Relaxed surfaces of IrPt2Mo (C2/m)

Miller indices refer to the conventional cell with roughly a = 4.8 Å, b = 8.3 Å, c = 18.0 Å, beta = 90.0°. A slab's termination, or an adsorbate's site, needn't be the most stable one. Unless it was free, the lattice is the bulk crystal's, which may come from another functional.

A (001) slab (6 Ir, 6 Mo and 12 Pt atoms), relaxed in r2SCAN:
24
Lattice="4.7954 0 0 -2.3767 4.165 0 0 0 30.2658" pbc="T T F"
Pt 2.789 2.098 7.255
Pt 0.44 3.462 7.255
Ir 0.453 0.78 7.368
Mo 1.181 2.034 9.416
Pt 3.61 0.672 9.614
Pt -1.206 3.469 9.614
Pt 2.003 0.761 11.814
Pt -0.332 2.117 11.814
Mo 2.048 3.527 11.914
Mo 0.419 0.722 14.056
Ir 2.82 2.081 14.065
Ir 0.41 3.48 14.065
Ir 2.015 0.696 16.2
Ir -0.394 2.096 16.2
Mo 2.006 3.454 16.21
Mo 0.377 0.649 18.352
Pt 2.757 2.059 18.452
Pt 0.422 3.415 18.452
Pt 3.631 0.708 20.652
Pt -1.185 3.505 20.652
Mo 1.244 2.142 20.849
Ir 1.972 3.397 22.898
Pt 1.986 0.715 23.01
Pt -0.363 2.079 23.01

A (001) slab with H2O added as an adsorbate (2 H, 18 Ir, 18 Mo, 1 O and 36 Pt atoms), relaxed in r2SCAN with the first 36 atoms held:
75
Lattice="-7.1721 4.165 0 -0.042 -8.3301 0 0 0 30.2658" pbc="T T F"
Pt -2.049 -6.232 6.005
Pt -4.398 -4.868 6.005
Pt -4.425 -2.067 6.005
Pt -6.774 -0.703 6.005
Pt -1.979 -0.703 6.005
Pt -6.802 2.098 6.005
Ir -6.761 -3.385 6.118
Ir -1.966 -3.385 6.118
Ir -4.343 0.78 6.118
Mo -6.033 -2.131 8.166
Mo -1.238 -2.131 8.166
Mo -3.614 2.034 8.166
Pt -1.248 -4.861 8.364
Pt -3.604 -3.493 8.364
Pt -3.624 -0.696 8.364
Pt -5.981 0.672 8.364
Pt -1.185 0.672 8.364
Pt -6.001 3.469 8.364
Pt -0.374 -6.213 10.564
Pt -5.211 -3.404 10.564
Pt -0.415 -3.404 10.564
Pt -2.751 -2.048 10.564
Pt -2.792 0.761 10.564
Pt -5.127 2.117 10.564
Mo -2.789 -4.803 10.664
Mo -5.166 -0.638 10.664
Mo -0.37 -0.638 10.664
Ir -2.018 -6.249 12.815
Ir -4.427 -4.85 12.815
Mo -6.795 -3.443 12.806
Mo -1.999 -3.443 12.806
Ir -4.395 -2.084 12.815
Ir -6.804 -0.685 12.815
Ir -2.009 -0.685 12.815
Mo -4.376 0.722 12.806
Ir -6.771 2.081 12.815
Ir -2.814 -2.068 14.95
Ir -0.436 -6.235 14.95
Mo -2.832 -4.877 14.958
Ir -5.199 -3.469 14.951
Ir -0.402 -3.469 14.95
Mo -5.208 -0.71 14.962
Mo -0.413 -0.712 14.957
Ir -2.78 0.694 14.953
Ir -5.192 2.094 14.953
Mo -6.836 -3.514 17.099
Mo -2.043 -3.518 17.094
Mo -4.42 0.647 17.108
Pt -2.082 -6.271 17.198
Pt -4.416 -4.917 17.198
Pt -4.457 -2.106 17.204
Pt -6.792 -0.751 17.204
Pt -1.998 -0.753 17.203
Pt -6.835 2.053 17.205
Pt -1.204 -7.619 19.393
Pt -6.022 -4.822 19.393
Pt -1.227 -4.822 19.395
Pt -3.581 -3.454 19.395
Pt -3.606 -0.659 19.419
Pt -5.958 0.701 19.424
Mo -3.59 -6.178 19.598
Mo -5.974 -2.031 19.587
Mo -1.168 -2.012 19.586
Ir -2.853 -4.908 21.645
Ir -0.438 -0.749 21.638
Pt -0.412 -6.242 21.743
Pt -5.221 -3.453 21.744
Pt -0.441 -3.433 21.748
Pt -2.774 -2.082 21.749
Ir -5.213 -0.695 21.659
Pt -2.787 0.736 21.761
Pt -5.152 2.108 21.759
O -5.187 -0.758 23.943
H -5.573 -1.637 24.074
H -4.244 -0.857 24.138

A (001) slab with NH3 added as an adsorbate (3 H, 18 Ir, 18 Mo, 1 N and 36 Pt atoms), relaxed in r2SCAN with the first 36 atoms held:
76
Lattice="-7.1721 4.165 0 -0.042 -8.3301 0 0 0 30.2658" pbc="T T F"
Pt -2.049 -6.232 6.005
Pt -4.398 -4.868 6.005
Pt -4.425 -2.067 6.005
Pt -6.774 -0.703 6.005
Pt -1.979 -0.703 6.005
Pt -6.802 2.098 6.005
Ir -6.761 -3.385 6.118
Ir -1.966 -3.385 6.118
Ir -4.343 0.78 6.118
Mo -6.033 -2.131 8.166
Mo -1.238 -2.131 8.166
Mo -3.614 2.034 8.166
Pt -1.248 -4.861 8.364
Pt -3.604 -3.493 8.364
Pt -3.624 -0.696 8.364
Pt -5.981 0.672 8.364
Pt -1.185 0.672 8.364
Pt -6.001 3.469 8.364
Pt -0.374 -6.213 10.564
Pt -5.211 -3.404 10.564
Pt -0.415 -3.404 10.564
Pt -2.751 -2.048 10.564
Pt -2.792 0.761 10.564
Pt -5.127 2.117 10.564
Mo -2.789 -4.803 10.664
Mo -5.166 -0.638 10.664
Mo -0.37 -0.638 10.664
Ir -2.018 -6.249 12.815
Ir -4.427 -4.85 12.815
Mo -6.795 -3.443 12.806
Mo -1.999 -3.443 12.806
Ir -4.395 -2.084 12.815
Ir -6.804 -0.685 12.815
Ir -2.009 -0.685 12.815
Mo -4.376 0.722 12.806
Ir -6.771 2.081 12.815
Ir -2.778 0.696 14.949
Ir -5.191 2.098 14.949
Ir -0.439 -6.236 14.953
Mo -2.833 -4.878 14.956
Ir -5.199 -3.472 14.953
Ir -0.404 -3.47 14.951
Ir -2.814 -2.07 14.951
Mo -5.209 -0.713 14.958
Mo -0.412 -0.71 14.962
Mo -6.839 -3.52 17.112
Mo -2.039 -3.511 17.103
Mo -4.421 0.645 17.092
Pt -2.084 -6.276 17.201
Pt -4.417 -4.921 17.201
Pt -4.461 -2.109 17.197
Pt -6.793 -0.755 17.197
Pt -1.998 -0.752 17.203
Pt -6.835 2.057 17.203
Pt -1.204 -7.636 19.427
Pt -6.035 -4.831 19.426
Pt -1.229 -4.832 19.391
Pt -3.587 -3.462 19.391
Pt -3.605 -0.661 19.39
Pt -5.959 0.707 19.389
Mo -3.59 -6.183 19.582
Mo -5.97 -2.022 19.598
Mo -1.187 -2.045 19.584
Ir -2.855 -4.917 21.636
Ir -5.228 -0.745 21.641
Pt -0.423 -3.462 21.729
Pt -2.796 -2.083 21.73
Ir -0.396 -0.683 21.685
Pt -2.816 0.724 21.745
Pt -5.147 2.078 21.745
Pt -0.399 -6.219 21.769
Pt -5.203 -3.429 21.769
N -0.458 -0.792 23.831
H -0.952 -1.64 24.09
H -0.946 0.014 24.205
H -6.687 3.343 24.203

A (001) slab with NH3 added as an adsorbate (3 H, 18 Ir, 18 Mo, 1 N and 36 Pt atoms), relaxed in r2SCAN with the first 36 atoms held:
76
Lattice="-7.1721 4.165 0 -0.042 -8.3301 0 0 0 30.2658" pbc="T T F"
Pt -2.049 -6.232 6.005
Pt -4.398 -4.868 6.005
Pt -4.425 -2.067 6.005
Pt -6.774 -0.703 6.005
Pt -1.979 -0.703 6.005
Pt -6.802 2.098 6.005
Ir -6.761 -3.385 6.118
Ir -1.966 -3.385 6.118
Ir -4.343 0.78 6.118
Mo -6.033 -2.131 8.166
Mo -1.238 -2.131 8.166
Mo -3.614 2.034 8.166
Pt -1.248 -4.861 8.364
Pt -3.604 -3.493 8.364
Pt -3.624 -0.696 8.364
Pt -5.981 0.672 8.364
Pt -1.185 0.672 8.364
Pt -6.001 3.469 8.364
Pt -0.374 -6.213 10.564
Pt -5.211 -3.404 10.564
Pt -0.415 -3.404 10.564
Pt -2.751 -2.048 10.564
Pt -2.792 0.761 10.564
Pt -5.127 2.117 10.564
Mo -2.789 -4.803 10.664
Mo -5.166 -0.638 10.664
Mo -0.37 -0.638 10.664
Ir -2.018 -6.249 12.815
Ir -4.427 -4.85 12.815
Mo -6.795 -3.443 12.806
Mo -1.999 -3.443 12.806
Ir -4.395 -2.084 12.815
Ir -6.804 -0.685 12.815
Ir -2.009 -0.685 12.815
Mo -4.376 0.722 12.806
Ir -6.771 2.081 12.815
Ir -5.201 -3.47 14.95
Ir -0.434 -6.236 14.951
Mo -2.833 -4.876 14.96
Ir -0.405 -3.471 14.952
Ir -2.814 -2.07 14.95
Mo -5.21 -0.71 14.961
Mo -0.412 -0.714 14.962
Ir -2.781 0.695 14.953
Ir -5.19 2.094 14.952
Mo -6.835 -3.513 17.1
Mo -2.038 -3.512 17.098
Mo -4.415 0.653 17.101
Pt -2.078 -6.267 17.195
Pt -4.418 -4.916 17.203
Pt -4.455 -2.104 17.197
Pt -1.994 -0.751 17.198
Pt -6.783 -0.738 17.216
Pt -6.832 2.06 17.21
Pt -1.21 -7.626 19.386
Pt -6.018 -4.834 19.429
Pt -1.227 -4.833 19.39
Pt -3.587 -3.463 19.393
Pt -3.603 -0.669 19.399
Pt -5.944 0.719 19.449
Mo -3.594 -6.189 19.59
Mo -5.977 -2.034 19.579
Mo -1.185 -2.026 19.596
Ir -2.846 -4.938 21.625
Ir -5.253 -0.806 21.634
Ir -0.488 -0.774 21.645
Pt -5.234 -3.475 21.743
Pt -0.419 -6.288 21.756
Pt -0.483 -3.49 21.763
Pt -2.813 -2.114 21.768
Pt -2.81 0.682 21.75
Pt -5.218 2.019 21.805
N -5.255 2.103 24
H -6.014 1.53 24.349
H -4.368 1.754 24.344
H -5.386 3.061 24.303
